Relaxed structures: Fm-3m Au(100) on Pm-3m CsPbCl3(100)

4 cells of Au(100) on 1 of CsPbCl3(100), with [01-1] along [010]; the film is strained by −3.3% and −3.3% in the plane and +5.0% along its normal. The learned potential PET-MAD placed the film on the substrate, for up to three pairs of terminations. DFT then relaxed up to 6 Å on each side of the interface, with the rest of the substrate held and the rest of the film rigid, and the same atoms of each slab alone.

The interface (24 Au, 12 Cl, 4 Cs and 4 Pb atoms), relaxed in r2SCAN+rVV10:
44
Lattice="5.6251 0 0 0 5.6251 0 0 0 48" pbc="T T F"
Cl 2.775 2.801 7.308
Cs 5.617 5.624 7.852
Pb 2.801 2.815 10.078
Cl 2.793 0.001 10.211
Cl 5.617 2.798 10.216
Cs 0 0 13.003
Cl 2.813 2.813 13.003
Cl 2.813 0 15.816
Cl 0 2.813 15.816
Pb 2.813 2.813 15.816
Cs 0 0 18.628
Cl 2.813 2.813 18.628
Cl 2.813 0 21.441
Cl 0 2.813 21.441
Pb 2.813 2.813 21.441
Cs 5.622 0.001 24.279
Cl 2.794 2.792 24.282
Cl 5.604 2.795 26.759
Cl 2.794 5.602 26.757
Pb 2.794 2.793 27.062
Au 5.568 2.728 29.803
Au 2.751 5.543 29.804
Au 5.563 5.542 29.846
Au 2.754 2.729 29.913
Au 1.34 1.316 31.965
Au 4.162 1.316 31.966
Au 1.339 4.138 31.965
Au 4.161 4.138 31.966
Au 2.747 2.724 34.107
Au 5.56 2.724 34.099
Au 2.747 5.537 34.099
Au 5.56 5.537 34.118
Au 1.339 1.316 36.233
Au 4.152 1.316 36.233
Au 1.339 4.129 36.233
Au 4.152 4.129 36.233
Au 2.743 2.716 38.406
Au 5.555 2.716 38.406
Au 2.743 5.529 38.406
Au 5.555 5.529 38.406
Au 1.338 1.311 40.577
Au 4.151 1.311 40.577
Au 1.338 4.124 40.577
Au 4.151 4.124 40.577

The strained slab of Fm-3m Au(100) alone (24 Au atoms), relaxed in r2SCAN+rVV10:
24
Lattice="5.6251 0 0 0 5.6251 0 0 0 24" pbc="T T F"
Au 2.744 2.717 6.683
Au 5.556 2.715 6.683
Au 2.741 5.53 6.683
Au 5.554 5.527 6.683
Au 1.335 1.311 8.803
Au 4.147 1.31 8.803
Au 1.334 4.123 8.803
Au 4.147 4.123 8.803
Au 2.739 2.719 10.942
Au 5.551 2.719 10.942
Au 2.739 5.531 10.942
Au 5.551 5.531 10.942
Au 1.331 1.313 13.074
Au 4.144 1.313 13.074
Au 1.331 4.125 13.074
Au 4.144 4.125 13.074
Au 2.734 2.712 15.247
Au 5.547 2.712 15.247
Au 2.734 5.525 15.247
Au 5.547 5.525 15.247
Au 1.33 1.308 17.418
Au 4.143 1.308 17.418
Au 1.33 4.12 17.418
Au 4.143 4.12 17.418

The interface (24 Au, 12 Cl, 4 Cs and 4 Pb atoms), relaxed in r2SCAN+rVV10:
44
Lattice="5.6251 0 0 0 5.6251 0 0 0 48" pbc="T T F"
Pb 2.801 2.806 7.367
Cl 5.622 2.8 7.761
Cl 2.805 5.62 7.761
Cl 2.81 2.803 10.042
Cs 5.623 5.618 10.089
Cl 2.813 0 12.913
Cl 0 2.813 12.913
Pb 2.813 2.813 12.913
Cs 0 0 15.726
Cl 2.813 2.813 15.726
Cl 2.813 0 18.538
Cl 0 2.813 18.538
Pb 2.813 2.813 18.538
Cs 0 0 21.351
Cl 2.813 2.813 21.351
Cl 2.868 0.017 24.076
Cl 0.028 2.843 24.088
Pb 2.835 2.829 24.225
Cs 0.079 0.044 26.465
Cl 2.738 2.797 27.024
Au 1.672 0 29.835
Au 1.664 2.813 29.761
Au 4.496 2.812 29.794
Au 4.482 5.624 29.847
Au 0.272 1.418 31.932
Au 3.078 1.416 31.935
Au 0.273 4.209 31.932
Au 3.078 4.21 31.935
Au 1.673 0.001 34.069
Au 4.489 0.001 34.06
Au 1.673 2.814 34.078
Au 4.487 2.813 34.078
Au 0.268 1.407 36.201
Au 3.08 1.407 36.201
Au 0.268 4.219 36.201
Au 3.08 4.219 36.201
Au 1.671 2.806 38.373
Au 4.484 2.806 38.373
Au 1.671 5.619 38.373
Au 4.484 5.619 38.373
Au 0.267 1.401 40.544
Au 3.079 1.401 40.544
Au 0.267 4.214 40.544
Au 3.079 4.214 40.544

The slab of Pm-3m CsPbCl3(100) alone (12 Cl, 4 Cs and 4 Pb atoms), relaxed in r2SCAN+rVV10:
20
Lattice="5.6251 0 0 0 5.6251 0 0 0 33.6" pbc="T T F"
Pb 2.801 2.806 6.965
Cl 5.622 2.8 7.358
Cl 2.805 5.62 7.358
Cl 2.81 2.803 9.64
Cs 5.623 5.618 9.687
Cl 2.813 0 12.511
Cl 0 2.813 12.511
Pb 2.813 2.813 12.511
Cs 0 0 15.323
Cl 2.813 2.813 15.323
Cl 2.813 0 18.136
Cl 0 2.813 18.136
Pb 2.813 2.813 18.136
Cs 0 0 20.948
Cl 2.813 2.813 20.948
Cl 2.853 0.012 23.735
Cl 0.015 2.837 23.738
Pb 2.825 2.822 23.847
Cs 0.062 0.042 26.062
Cl 2.757 2.776 26.619
